Relaxed surfaces of CaGa2O4 (P21/c)

Miller indices refer to the conventional cell with roughly a = 8.0 Å, b = 8.8 Å, c = 10.6 Å, beta = 94.7°. A slab's termination, or an adsorbate's site, needn't be the most stable one. Unless it was free, the lattice is the bulk crystal's, which may come from another functional.

A (100) slab (16 Ca, 32 Ga and 64 O atoms), relaxed in r2SCAN with the first 52 atoms held:
112
Lattice="8.8062 0 0 0 10.5876 0 0 0 31.1033" pbc="T T F"
O 8.555 2.745 11.812
O 4.654 8.039 11.812
O 6.67 5.27 12.664
O 6.539 10.564 12.664
Ga 4.878 0.68 12.97
Ga 8.331 5.974 12.97
O 3.784 4.943 13.237
O 0.619 10.237 13.237
O 2.161 2.192 13.421
O 2.242 7.486 13.421
Ga 0.519 3.081 13.453
Ga 3.884 8.375 13.453
O 5.169 2.347 13.767
O 0.747 4.868 13.768
O 8.041 7.64 13.767
O 3.656 10.162 13.768
Ga 7.841 0.375 13.883
Ga 5.369 5.669 13.883
Ga 3.565 3.257 13.973
Ga 0.838 8.551 13.973
O 8.249 2.058 14.538
O 4.96 7.351 14.538
Ca 2.078 0.567 15.246
Ca 2.325 5.861 15.246
O 5.847 4.845 15.449
O 7.363 10.139 15.449
O 2.96 3.716 15.654
O 1.444 9.01 15.654
Ca 6.481 2.701 15.858
Ca 6.728 7.995 15.858
O 3.846 1.21 16.565
O 0.557 6.504 16.565
Ga 7.968 0.01 17.131
Ga 5.241 5.304 17.131
Ga 3.438 2.893 17.221
Ga 0.966 8.186 17.221
O 0.766 0.921 17.336
O 8.059 3.694 17.336
O 3.637 6.215 17.336
O 5.15 8.988 17.336
Ga 4.922 0.187 17.651
O 6.564 1.076 17.682
Ga 8.287 5.481 17.651
O 6.645 6.369 17.682
O 5.022 3.619 17.866
O 8.187 8.912 17.866
Ga 0.475 2.588 18.133
Ga 3.928 7.881 18.133
O 2.136 3.292 18.44
O 2.267 8.586 18.44
O 4.152 0.522 19.291
O 0.251 5.816 19.291
O 5.883 5.272 7.708
O 7.327 10.566 7.708
Ca 6.294 3.188 8.111
Ca 6.915 8.482 8.111
O 4.261 1.916 8.568
O 0.142 7.21 8.568
Ga 8.103 0.458 9.235
Ga 5.106 5.751 9.235
O 8.116 4.14 9.332
O 5.093 9.434 9.332
Ga 5.162 0.639 9.553
O 0.858 1.349 9.614
Ga 8.047 5.932 9.553
O 3.545 6.643 9.614
O 6.72 1.562 9.921
O 6.489 6.856 9.921
Ga 3.675 2.887 9.989
Ga 0.728 8.18 9.989
Ga 0.515 3.056 10.167
O 5.008 4.126 10.222
Ga 3.888 8.35 10.167
O 8.201 9.419 10.222
O 2.183 3.746 10.515
O 2.22 9.04 10.515
O 4.173 1.247 11.218
O 0.23 6.541 11.218
Ca 1.847 0.511 11.536
Ca 2.556 5.804 11.536
Ca 6.379 3.119 11.69
Ca 6.831 8.413 11.69
Ca 1.976 0.149 19.413
Ca 2.427 5.442 19.413
Ca 6.25 2.757 19.567
Ca 6.959 8.051 19.567
O 8.576 2.021 19.885
O 4.633 7.315 19.885
O 6.623 4.815 20.588
O 6.587 10.109 20.588
Ga 4.918 0.212 20.936
O 3.798 4.436 20.882
Ga 8.291 5.506 20.936
O 0.605 9.73 20.882
Ga 8.078 0.381 21.115
Ga 5.132 5.675 21.115
O 2.317 1.706 21.182
O 2.086 6.999 21.182
O 5.262 1.919 21.489
O 7.948 7.212 21.489
Ga 0.759 2.629 21.551
Ga 3.644 7.923 21.551
O 0.69 4.422 21.772
O 3.713 9.716 21.772
Ga 3.7 2.81 21.868
Ga 0.703 8.104 21.868
O 8.664 1.352 22.536
O 4.545 6.646 22.536
Ca 1.891 0.08 22.993
Ca 2.512 5.374 22.993
O 2.923 3.29 23.395
O 1.48 8.584 23.395

A (100) slab (16 Ca, 32 Ga and 64 O atoms), relaxed in r2SCAN with the first 52 atoms held:
112
Lattice="8.8062 0 0 0 10.5876 0 0 0 30.883" pbc="T T F"
Ca 6.481 2.701 11.778
Ca 6.728 7.995 11.778
O 3.846 1.21 12.486
O 0.557 6.504 12.486
Ga 7.968 0.01 13.051
Ga 3.438 2.893 13.141
Ga 5.241 5.304 13.051
Ga 0.966 8.186 13.141
O 0.766 0.921 13.257
O 8.059 3.694 13.256
O 3.637 6.215 13.257
O 5.15 8.988 13.256
Ga 4.922 0.187 13.571
O 6.564 1.076 13.603
Ga 8.287 5.481 13.571
O 6.645 6.369 13.603
O 5.022 3.619 13.786
O 8.187 8.912 13.786
Ga 0.475 2.588 14.054
Ga 3.928 7.881 14.054
O 2.136 3.292 14.36
O 2.267 8.586 14.36
O 4.152 0.522 15.211
O 0.251 5.816 15.211
Ca 1.872 0.024 15.434
Ca 6.275 2.569 15.449
Ca 2.531 5.318 15.434
Ca 6.934 7.863 15.449
O 8.555 2.07 15.672
O 4.654 7.364 15.672
O 6.67 4.595 16.523
O 6.539 9.888 16.523
Ga 4.878 0.005 16.829
Ga 8.331 5.299 16.829
O 3.784 4.268 17.097
O 0.619 9.562 17.097
O 2.161 1.517 17.281
Ga 0.519 2.406 17.312
O 2.242 6.811 17.281
Ga 3.884 7.7 17.312
O 5.169 1.671 17.626
O 0.747 4.193 17.627
O 8.041 6.965 17.626
O 3.656 9.486 17.627
Ga 5.369 4.994 17.742
Ga 7.841 10.288 17.742
Ga 3.565 2.582 17.832
Ga 0.838 7.876 17.832
O 8.249 1.382 18.397
O 4.96 6.676 18.397
Ca 2.325 5.186 19.105
Ca 2.078 10.479 19.105
O 8.735 4.042 7.844
O 4.475 9.335 7.844
Ca 6.718 3.052 8.06
Ca 6.491 8.346 8.06
O 6.693 0.046 8.438
O 6.517 5.34 8.438
Ga 4.901 0.29 8.924
Ga 8.308 5.584 8.924
O 4.969 2.141 9.244
O 3.698 4.903 9.226
O 8.241 7.435 9.244
O 0.705 10.197 9.226
Ga 0.616 3.211 9.372
Ga 3.787 8.505 9.372
O 2.069 2.171 9.457
O 2.334 7.465 9.457
Ga 7.948 0.359 9.737
Ga 5.261 5.652 9.737
Ga 3.536 3.187 9.827
Ga 0.867 8.481 9.827
O 7.91 2.214 9.933
O 5.299 7.507 9.933
O 0.447 4.804 10.291
O 3.956 10.097 10.291
Ca 2.131 0.483 11.134
Ca 2.272 5.777 11.134
O 5.869 4.929 11.331
O 7.34 10.223 11.331
O 3.124 3.71 11.562
O 1.279 9.004 11.562
O 5.682 4.177 19.321
O 7.527 9.47 19.321
O 2.937 2.957 19.552
O 1.466 8.251 19.552
Ca 6.534 2.109 19.749
Ca 6.675 7.403 19.749
O 8.359 3.083 20.592
O 4.85 8.377 20.592
O 3.507 0.379 20.95
O 0.896 5.673 20.95
Ga 3.545 2.234 21.146
Ga 5.27 4.7 21.056
Ga 0.858 7.528 21.146
Ga 7.939 9.993 21.056
O 6.472 0.422 21.426
O 6.737 5.716 21.426
Ga 8.19 4.675 21.511
Ga 5.019 9.969 21.511
O 0.566 0.451 21.639
O 3.838 5.745 21.639
O 5.108 2.983 21.657
O 8.101 8.277 21.657
Ga 0.498 2.303 21.959
Ga 3.905 7.597 21.959
O 2.29 2.546 22.445
O 2.114 7.84 22.445
Ca 2.088 4.834 22.823
Ca 2.315 10.128 22.823
O 0.071 3.845 23.039
O 4.332 9.139 23.039

A (10-1) slab (16 Ca, 32 Ga and 64 O atoms), relaxed in r2SCAN with the first 42 atoms held:
112
Lattice="8.8062 0 0 0 12.6997 0 0 0 27.8899" pbc="T T F"
Ga 8.287 0.335 11.524
Ca 6.934 3.368 11.501
O 0.619 5.724 11.725
Ga 7.841 6.694 11.774
Ca 6.481 9.744 11.862
O 4.654 3.118 11.986
O 3.656 5.997 12.185
O 8.059 11.443 12.395
O 0.251 1.622 12.594
Ca 2.078 7.696 12.718
Ga 3.438 10.745 12.806
O 5.022 11.715 12.856
Ca 2.531 1.372 13.08
Ga 3.884 4.405 13.057
O 3.846 9.023 13.346
Ga 0.838 4.868 13.352
O 7.363 7.03 13.512
O 2.136 11.819 13.508
O 2.242 3.692 13.588
Ga 0.475 11.078 13.709
O 8.041 4.028 13.761
O 0.766 9.279 14.129
Ga 8.331 2.23 14.181
O 6.564 9.616 14.302
O 6.67 1.488 14.382
O 1.444 6.277 14.378
O 4.96 4.285 14.544
Ga 7.968 8.44 14.538
Ga 4.922 8.902 14.833
Ca 6.275 11.935 14.81
O 3.784 1.592 15.034
Ga 5.369 2.562 15.084
Ca 6.728 5.612 15.171
O 8.555 11.685 15.295
O 0.747 1.865 15.495
O 5.15 7.311 15.704
O 4.152 10.19 15.904
Ca 2.325 3.564 16.028
Ga 0.966 6.614 16.115
O 8.187 7.584 16.165
Ga 0.519 0.273 16.366
Ca 1.872 9.94 16.389
O 6.679 5.313 7.635
O 6.791 12.069 7.84
O 1.24 4.596 7.86
O 1.119 1.291 8.222
Ga 8.361 5.069 8.353
O 6.891 9.534 8.44
O 3.818 10.292 8.435
Ga 5.541 10.837 8.484
Ga 5.426 4.532 8.639
Ca 6.418 7.471 8.629
Ca 7.561 1.314 8.67
Ga 1.239 2.958 8.762
O 0.811 10.023 8.808
Ga 8.06 10.979 8.768
O 8.632 6.833 8.949
O 5.305 2.836 9.115
O 4.346 5.857 9.221
Ca 2.15 12.05 9.302
O 8.209 3.492 9.43
Ga 0.541 8.426 9.655
Ca 2.069 5.654 9.797
O 8.752 12.359 9.887
Ga 3.527 9.273 9.973
O 2.437 3.413 10.1
O 2.258 7.918 10.209
O 5.798 11.186 10.294
Ga 3.965 2.51 10.376
O 5.073 8.288 10.5
O 3.65 0.731 10.756
Ga 4.835 6.518 10.927
O 6.663 1.14 11.041
O 6.497 5.708 10.969
O 2.847 10.544 11.09
O 8.242 8.398 11.169
Ga 5.263 12.63 11.249
Ga 3.543 0.678 16.64
O 0.564 4.909 16.72
O 5.96 2.763 16.8
O 2.143 12.167 16.849
O 2.309 7.6 16.921
Ga 3.971 6.79 16.963
O 5.157 12.576 17.134
O 3.733 5.02 17.39
Ga 4.841 10.797 17.514
O 3.008 2.121 17.596
O 6.548 5.39 17.681
O 6.37 9.895 17.79
Ga 5.279 4.035 17.916
O 0.054 0.948 18.003
Ca 6.738 7.654 18.093
Ga 8.265 4.882 18.235
O 0.597 9.816 18.46
Ca 6.657 1.258 18.588
O 4.46 7.451 18.669
O 3.501 10.471 18.775
O 0.175 6.474 18.941
Ga 0.747 2.329 19.122
O 7.995 3.285 19.082
Ga 7.567 10.349 19.128
Ca 1.245 11.994 19.22
Ca 2.388 5.837 19.261
Ga 3.38 8.776 19.251
Ga 3.266 2.47 19.406
O 1.916 3.773 19.45
O 4.988 3.016 19.455
Ga 0.446 8.239 19.537
O 7.687 12.016 19.668
O 7.566 8.712 20.029
O 2.015 1.239 20.05
O 2.127 7.995 20.255

A (110) slab (16 Ca, 32 Ga and 64 O atoms), relaxed in r2SCAN with the first 48 atoms held:
112
Lattice="10.5876 0 0 -0.6753 11.8565 0 0 0 26.8077" pbc="T T F"
O 4.943 3.614 11.27
O 3.694 9.723 11.281
Ga 8.375 3.684 11.497
O 9.01 6.97 11.498
O 10.162 4.064 11.579
Ca 0.567 6.225 11.62
O 6.504 8.239 11.581
Ca 3.244 0.66 11.715
Ga 3.257 4.269 11.67
Ga 5.481 9.765 11.667
Ga 0.68 2.622 11.805
Ca 5.861 6.042 11.785
O 8.912 9.983 11.76
Ca 8.538 0.171 12.156
Ga 8.186 8.374 12.342
O 0.921 8.6 12.294
O 3.716 5.844 12.514
O 2.347 2.94 12.591
O -0.024 1.183 12.689
Ga 2.588 9.349 12.691
O 5.27 1.086 12.777
Ga 5.669 2.869 12.811
O 7.351 3.611 13.024
O 5.816 10.291 13.401
O 2.07 10.972 13.407
O 1.21 5.796 13.784
Ga 2.893 6.538 13.997
O 3.292 8.321 14.031
Ga 5.974 0.057 14.117
O 8.586 8.224 14.118
O 6.215 6.467 14.217
O 4.845 3.563 14.294
O 7.64 0.807 14.514
Ga 0.375 1.033 14.466
Ca 0.024 9.236 14.652
Ca 2.701 3.365 15.023
Ga 7.881 6.785 15.003
O 9.562 11.28 15.048
Ga 5.304 5.138 15.138
Ca 5.318 8.747 15.093
Ga 2.406 11.498 15.141
O 2.058 1.168 15.226
Ca 7.995 3.181 15.188
O 8.988 5.343 15.229
O 10.139 2.437 15.309
Ga 0.187 5.723 15.311
O 3.619 5.793 15.537
O 4.193 11.54 15.527
O 1.786 6.291 7.802
O 2.13 0.232 8.024
O 9.499 2.93 8.322
O 4.079 2.988 8.253
O 6.971 1.028 8.392
Ga 3.392 1.429 8.467
O 5.07 9.677 8.644
Ca 0.661 4.085 8.709
Ga 0.59 7.418 8.728
O 7.447 7.688 8.892
Ga 8.654 1.57 9.034
Ga 5.686 8.023 9.081
O 10.063 6.028 9.175
O -0.34 8.966 9.25
Ca 2.672 10.018 9.237
Ga 5.422 11.543 9.229
O 9.72 0.053 9.328
Ca 6.034 3.171 9.26
Ga 2.943 6.345 9.266
Ca 8.18 9.857 9.337
Ga 0.91 0.395 9.41
O 4.754 6.559 9.502
O 4.395 0.288 9.61
Ga 8.41 6.377 9.833
O 2.032 7.87 9.863
O 1.429 2.01 10.165
O 2.223 4.967 10.315
O 7.422 4.9 10.36
O 6.457 10.942 10.624
O 1.06 11.039 10.605
O 8.008 2.022 10.782
Ga 0.033 9.577 11.024
Ga 7.853 11.686 15.784
O 0.553 7.385 16.026
O 6.826 10.224 16.202
O 1.43 10.321 16.183
O 1.14 4.507 16.447
O 6.338 4.44 16.493
O 7.133 7.397 16.643
O 6.53 1.537 16.945
Ga 0.152 3.03 16.974
O 4.166 9.119 17.198
O 3.808 2.848 17.305
Ga 7.652 9.012 17.397
Ga 5.618 3.062 17.542
Ca 2.527 6.236 17.547
O 9.429 9.354 17.479
Ca -0.293 11.406 17.471
O 8.902 0.441 17.558
O 9.086 3.379 17.633
Ga 2.464 9.72 17.579
Ca 5.214 11.245 17.571
Ga 2.876 1.384 17.726
Ga -0.092 7.836 17.773
O 1.115 1.718 17.915
Ga 7.972 1.989 18.08
Ca 7.901 5.322 18.099
O 2.816 11.586 18.163
Ga 5.169 7.978 18.341
O 1.591 8.379 18.415
O 9.651 6.477 18.485
O 4.483 6.419 18.555
O 6.432 9.175 18.784
O 6.776 3.116 19.006

A (11-1) slab (16 Ca, 32 Ga and 64 O atoms), relaxed in r2SCAN with the first 48 atoms held:
112
Lattice="11.8757 0 0 -4.7436 11.7805 0 0 0 26.2623" pbc="T T F"
Ga 2.767 3.19 10.96
O 2.064 8.082 11.007
O 8.688 3.937 11.093
O 1.264 2.192 11.276
Ca -3.085 9.146 11.315
O 6.385 5.604 11.414
O 9.101 6.842 11.42
Ga 0.517 8.979 11.463
O -4.449 11.097 11.547
Ga -1.017 6.392 11.641
O 10.173 1.299 11.699
O -1.553 11.644 11.716
O 7.159 1.494 11.888
Ga 1.542 0.588 12.109
O 4.163 2.953 12.118
O 1.25 10.542 12.118
O 5.938 8.528 12.173
O -0.372 4.795 12.318
O -0.232 7.754 12.633
Ca 5.059 0.885 12.698
Ca 2.14 6.584 12.715
Ga 5.878 6.788 12.733
Ga 8.724 1.079 12.801
O 4.02 11.018 12.987
O 4.297 6.022 13.275
Ga 4.336 4.18 13.461
Ga 2.438 10.251 13.529
Ca 6.177 10.456 13.548
Ca 8.002 4.373 13.565
O -3.327 9.285 13.63
O 1.556 0.464 13.944
O 8.897 2.306 14.144
O 7.066 6.498 14.144
O 2.378 8.511 14.089
Ga -0.358 4.671 14.153
O 5.901 3.765 14.374
O -2.007 5.395 14.546
O 2.888 3.96 14.563
Ga -2.542 10.647 14.622
O 0.889 5.942 14.715
Ga 7.799 8.061 14.799
O -0.785 10.197 14.842
O 1.932 11.435 14.848
Ca -0.474 7.894 14.948
O -0.08 3.067 14.986
O 4.372 1.321 15.17
Ga 10.294 2.069 15.303
O 6.252 8.957 15.255
O 7.941 9.145 7.264
Ga 7.54 7.77 8.308
O 1.96 6.563 8.365
Ca 0.147 8.083 8.446
O 1.923 9.377 8.59
Ga -4.157 10.508 8.579
Ca 1.285 1.754 8.699
O 11.438 0.234 8.756
O 7.565 6.091 8.806
O -2.514 11.345 8.81
O 0.474 3.716 9.067
O 3.379 2.709 9.231
Ga 5.024 2.035 9.343
Ga 2.817 7.95 9.287
O 8.627 1.18 9.441
O 5.153 0.288 9.54
O 6.3 3.236 9.499
Ga 1.176 5.326 9.472
O 4.609 7.517 9.528
O 7.207 8.981 9.69
Ca 4.857 5.275 9.822
O -0.299 6.393 9.943
Ga -1.136 11.149 9.983
Ca 2.49 11.065 9.963
Ga 10.178 0.244 10.147
O 4.62 10.388 10.104
O -0.82 9.334 10.181
Ga 7.779 2.468 10.399
Ga 5.462 8.868 10.47
Ga 8.027 5.618 10.566
O 2.589 5.017 10.753
Ca -0.855 3.229 10.866
Ca 2.04 2.03 15.396
O 10.471 0.242 15.509
Ga 0.289 11.421 15.697
Ga 2.854 8.172 15.792
Ga 5.281 2.791 15.863
Ga 2.882 5.015 16.115
O -2.74 7.705 16.081
O 3.697 6.651 16.158
Ga 9.452 5.89 16.279
Ca 5.826 5.975 16.299
O -3.261 10.647 16.32
Ca 3.459 11.765 16.44
O 1.11 8.059 16.572
O 7.907 4.97 16.722
O 3.708 9.523 16.734
O 6.761 2.023 16.763
O 4.433 4.079 16.822
Ga 7.14 11.713 16.791
Ga 8.036 3.224 16.919
O 9.681 2.55 17.031
Ga 5.5 9.09 16.975
O 0.71 1.543 17.195
O 1.622 5.025 17.506
O -1.045 5.695 17.452
O 0.751 10.948 17.456
Ca -0.101 3.505 17.563
Ga 0.598 6.531 17.683
O 6.394 7.663 17.673
Ca 8.17 8.956 17.816
O 6.356 10.476 17.897
Ga 0.776 9.269 17.954
O 0.375 7.894 18.998

A (10-2) slab (24 Ca, 48 Ga and 96 O atoms), relaxed in r2SCAN with the first 64 atoms held:
168
Lattice="8.8062 0 0 0 18.3693 0 0 0 28.7842" pbc="T T F"
Ga 7.968 5.141 12.014
Ga 5.241 14.325 12.014
Ga 3.884 0.844 12.086
Ga 4.922 5.679 12.123
Ga 0.519 10.028 12.086
Ga 8.287 14.864 12.123
Ga 0.838 1.382 12.195
Ga 3.565 10.567 12.195
O 1.444 3.066 12.644
O 2.96 12.251 12.644
O 4.152 7.266 12.657
O 0.251 16.45 12.657
O 2.242 0.37 12.838
O 2.161 9.554 12.838
O 8.041 0.746 12.879
O 5.169 9.931 12.879
Ca 1.872 7.207 13.2
Ca 2.531 16.392 13.2
O 4.96 1.267 13.516
O 5.15 4.508 13.509
O 8.249 10.452 13.516
O 8.059 13.693 13.509
Ca 6.728 2.731 13.624
Ca 6.481 11.916 13.624
O 8.187 4.929 13.84
O 5.022 14.113 13.84
Ga 4.878 8.404 13.918
Ga 8.331 17.589 13.918
Ga 0.966 4.006 14.143
Ga 3.438 13.191 14.143
O 2.267 5.26 14.411
O 6.539 7.785 14.373
O 2.136 14.445 14.411
O 6.67 16.97 14.373
Ga 7.841 9.04 14.641
Ga 5.369 18.224 14.641
Ga 3.928 4.641 14.866
O 0.619 8.117 14.944
Ga 0.475 13.826 14.866
O 3.784 17.301 14.944
Ca 2.325 1.129 15.16
Ca 2.078 10.314 15.16
O 0.557 2.594 15.268
O 3.656 8.537 15.275
O 3.846 11.778 15.268
O 0.747 17.722 15.275
Ca 6.934 5.838 15.584
Ca 6.275 15.023 15.584
O 3.637 3.115 15.905
O 6.645 3.491 15.946
O 0.766 12.299 15.905
O 6.564 12.676 15.946
O 5.847 0.795 16.14
O 4.654 5.78 16.127
O 7.363 9.979 16.14
O 8.555 14.964 16.127
Ga 5.241 2.479 16.589
Ga 7.968 11.663 16.589
Ga 8.287 3.017 16.698
Ga 3.884 7.366 16.662
Ga 4.922 12.202 16.698
Ga 0.519 16.551 16.662
Ga 0.838 7.905 16.771
Ga 3.565 17.089 16.771
O 1.433 4.136 6.7
O 2.971 13.321 6.7
Ga 2.944 3.746 7.652
Ga 1.459 12.931 7.652
Ga 0.512 5.02 8.046
Ga 3.891 14.205 8.046
O 2.981 1.945 8.243
O 4.728 3.869 8.23
O 1.422 11.13 8.243
O 8.481 13.054 8.23
Ca 1.411 0.409 8.745
O 8.416 6.555 8.664
Ca 2.992 9.594 8.745
O 4.794 15.74 8.664
O 8.029 3.911 8.786
O 5.18 13.095 8.786
O 2.237 5.174 8.857
O 2.166 14.359 8.857
Ca 6.23 5.523 9.028
Ca 6.979 14.708 9.028
O 4.833 7.495 9.113
O 8.377 16.679 9.113
Ga 4.618 2.236 9.224
Ga 8.591 11.421 9.224
O 6.278 1.46 9.56
Ga 3.351 6.548 9.591
O 6.932 10.645 9.56
Ga 1.052 15.733 9.591
O 2.103 7.887 9.813
O 2.3 17.071 9.813
Ga 7.676 2.59 9.979
Ga 5.533 11.775 9.979
Ga 0.421 7.24 10.186
Ga 3.982 16.425 10.186
O 0.373 1.496 10.37
O 4.03 10.68 10.37
O 3.946 5.209 10.717
O 0.457 14.393 10.717
Ca 2.194 3.862 10.77
Ca 6.169 8.621 10.804
Ca 2.21 13.047 10.77
Ca 7.04 17.806 10.804
O 3.726 2.175 10.861
O 0.678 11.359 10.861
O 6.576 6.183 11.334
O 8.478 8.546 11.27
O 6.634 15.368 11.334
O 4.731 17.73 11.27
O 0.77 5.846 11.427
O 3.633 15.03 11.427
O 7.381 3.452 11.571
O 5.829 12.636 11.571
O 2.978 0.409 17.214
O 1.425 9.594 17.214
O 8.036 7.2 17.357
O 5.174 16.384 17.357
O 0.328 4.5 17.514
O 2.23 6.862 17.45
O 4.075 13.684 17.514
O 2.173 16.047 17.45
O 8.129 1.686 17.924
O 5.081 10.871 17.924
Ca 6.597 -0.001 18.014
Ca 2.637 4.424 17.981
Ca 6.613 9.183 18.014
Ca 1.766 13.609 17.981
O 4.86 7.837 18.067
O 8.349 17.021 18.067
O 4.776 2.365 18.414
O 8.433 11.55 18.414
Ga 8.385 5.805 18.598
Ga 4.824 14.99 18.598
Ga 3.273 1.271 18.805
Ga 1.13 10.455 18.805
O 6.703 5.159 18.971
O 6.506 14.343 18.971
O 1.875 2.4 19.224
Ga 5.455 6.497 19.193
O 2.529 11.585 19.224
Ga 7.754 15.682 19.193
Ga 0.215 1.624 19.56
Ga 4.188 10.809 19.56
O 3.974 5.551 19.671
O 0.43 14.735 19.671
Ca 2.576 7.522 19.757
Ca 1.827 16.707 19.757
O 6.569 7.871 19.927
O 6.64 17.056 19.927
Ca 5.814 3.452 20.04
O 0.777 9.135 19.998
Ca 7.395 12.636 20.04
O 3.626 18.32 19.998
O 0.391 6.49 20.12
O 4.013 15.675 20.12
O 7.384 1.916 20.541
O 5.825 11.1 20.541
O 4.078 9.176 20.554
O 0.325 18.361 20.554
Ga 8.295 8.025 20.738
Ga 4.915 17.21 20.738
Ga 7.347 0.114 21.133
Ga 5.862 9.299 21.133
O 7.374 8.909 22.084
O 5.836 18.094 22.084

A (111) slab (24 Ca, 48 Ga and 96 O atoms), relaxed in r2SCAN with the first 72 atoms held:
168
Lattice="11.8757 0 0 5.9477 12.43 0 0 0 30.1512" pbc="T T F"
O 11.72 12.236 11.74
Ca 6.295 5.367 11.787
Ga 9.899 5.199 11.906
O 6.54 10.091 12.073
Ga 12.995 10.932 12.084
Ca 9.393 11.146 12.148
O 11.295 4.088 12.313
O 11.505 0.634 12.524
O 3.944 5.478 12.612
O 4.153 2.024 12.824
Ca 12.003 7.396 12.989
Ga 8.401 7.61 13.053
O 14.856 8.451 13.064
Ga 5.55 0.914 13.231
Ca 9.154 0.745 13.35
O 9.676 6.306 13.396
O 9.151 9.248 13.482
Ga 3.291 6.791 13.772
O 13.728 11.194 13.758
O 7.052 1.706 13.914
O 8.029 11.972 13.932
Ga 0.732 0.8 14.007
O 6.76 4.885 13.985
Ga 11.468 3.589 14.062
O 6.854 7.692 14.055
O 13.033 2.594 14.187
O 13.517 6.078 14.2
Ca 3.258 3.602 14.28
Ga 14.916 9.841 14.251
Ca 6.779 9.932 14.435
O 10.02 2.535 14.452
O 10.925 12.115 14.486
O 16.498 10.704 14.62
Ga 6.774 3.257 14.843
O 11.693 8.695 14.894
Ga 6.115 6.299 14.99
Ga 9.936 9.119 15.162
O 4.358 6.723 15.257
Ga 9.276 12.16 15.309
O 11.429 4.713 15.532
O 11.959 0.453 15.699
O 5.126 3.303 15.665
Ca 9.272 5.485 15.716
Ga 13.01 5.577 15.9
Ca 12.793 11.815 15.871
O 8.945 0.394 15.964
O 14.41 9.339 15.951
Ga 9.371 2.187 16.144
O 9.196 7.726 16.096
Ga 16.458 11.829 16.089
O 3.051 1.281 16.237
O 8.021 3.446 16.22
O 9.291 10.533 16.166
O 2.323 4.223 16.393
Ga 12.76 8.626 16.38
O 6.9 6.169 16.669
Ca 12.825 2.243 16.802
O 6.375 9.112 16.755
Ga 4.553 2.074 16.921
O 13.07 6.966 17.087
Ga 7.649 7.808 17.098
Ca 4.047 8.021 17.163
O 5.95 0.964 17.327
O 12.107 9.94 17.539
O 10.474 2.353 17.627
O 16.631 11.329 17.838
Ca 6.658 4.272 18.003
Ga 3.056 4.486 18.067
O 9.511 5.327 18.078
Ga 6.152 10.219 18.245
O 4.331 3.181 18.411
Ca 9.756 10.05 18.364
O 9.403 5.711 7.775
O 4.681 4.81 7.918
O 8.571 11.742 7.919
O 14.902 9.379 8.272
Ca 2.49 4.118 8.415
Ca 5.084 9.992 8.414
Ga 10.478 4.572 8.469
Ga 13.688 10.622 8.467
O 14.287 12.35 8.486
O 1.427 2.182 8.7
Ga 6.036 4.086 8.949
O 12.257 4.91 8.892
O 11.961 10.861 8.908
Ga 2.467 0.784 8.976
O 7.205 2.72 8.968
Ga 4.812 6.387 9.079
O 7.139 9.245 9.137
O 12.346 8.103 9.175
Ga 8.413 10.555 9.234
Ca 8.548 7.026 9.284
O 10.204 3.057 9.403
O 6.543 5.862 9.424
Ca 6.232 0.657 9.498
O 3.103 6.125 9.631
O 4.084 1.37 9.69
Ga 12.093 6.462 9.871
O 16.943 11.722 9.893
O 4.909 8.117 9.987
Ga 11.409 9.447 9.965
Ga 15.212 12.296 10.07
Ga 8.561 2.898 10.219
O 9.627 9.671 10.26
Ca 14.48 8.411 10.486
O 7.884 12.026 10.548
Ca 12.123 2.737 10.574
O 5.236 3.804 10.636
O 10.387 6.398 10.59
Ga 6.462 8.711 10.841
O 14.354 10.802 10.835
O 2.385 3.557 10.959
O 8.695 1.263 11.11
Ga 3.973 2.579 11.071
O 8.37 4.345 11.336
Ga 2.71 5.322 11.265
Ga 6.193 11.753 11.346
O 13.176 6.471 11.388
O 7.588 7.385 11.418
O 12.11 9.363 11.707
O 3.941 6.055 18.444
O 8.462 8.032 18.733
Ga 9.858 3.665 18.805
O 14.751 8.947 18.763
O 7.68 11.072 18.815
Ga 13.341 10.096 18.886
O 1.408 1.725 19.041
Ga 6.13 0.409 19.08
O 13.666 11.861 19.192
O 13.572 4.616 19.316
Ga 9.588 6.707 19.311
O 10.815 11.613 19.515
Ca 9.855 0.25 19.577
O 8.166 3.392 19.604
O 5.663 9.02 19.561
Ca 13.446 7.006 19.665
Ga 1.542 0.09 19.932
O 6.424 5.747 19.891
Ga 12.714 3.122 20.081
Ga 4.642 5.971 20.186
O 11.141 7.301 20.164
O 10.983 3.695 20.258
Ga 15.833 8.955 20.281
O 6.019 1.617 20.462
O 12.948 9.293 20.52
Ca 3.871 2.331 20.653
O 9.508 9.556 20.728
O 17.723 12.36 20.748
Ga 7.637 4.863 20.917
Ca 7.503 8.392 20.867
O 8.912 6.172 21.014
O 3.705 7.315 20.977
Ga 11.239 9.031 21.072
O 2.898 0.267 21.183
Ga 7.636 2.204 21.176
O 4.09 4.556 21.243
Ga 10.015 11.332 21.202
O 15.67 10.508 21.259
O 8.676 0.806 21.451
O 1.764 3.068 21.665
Ga 2.362 4.796 21.684
Ca 10.967 5.425 21.737
Ga 5.572 10.846 21.682
Ca 13.56 11.3 21.736
O 13.024 6.038 21.879
O 7.479 3.676 22.232
O 11.37 10.608 22.233
O 6.647 9.707 22.376
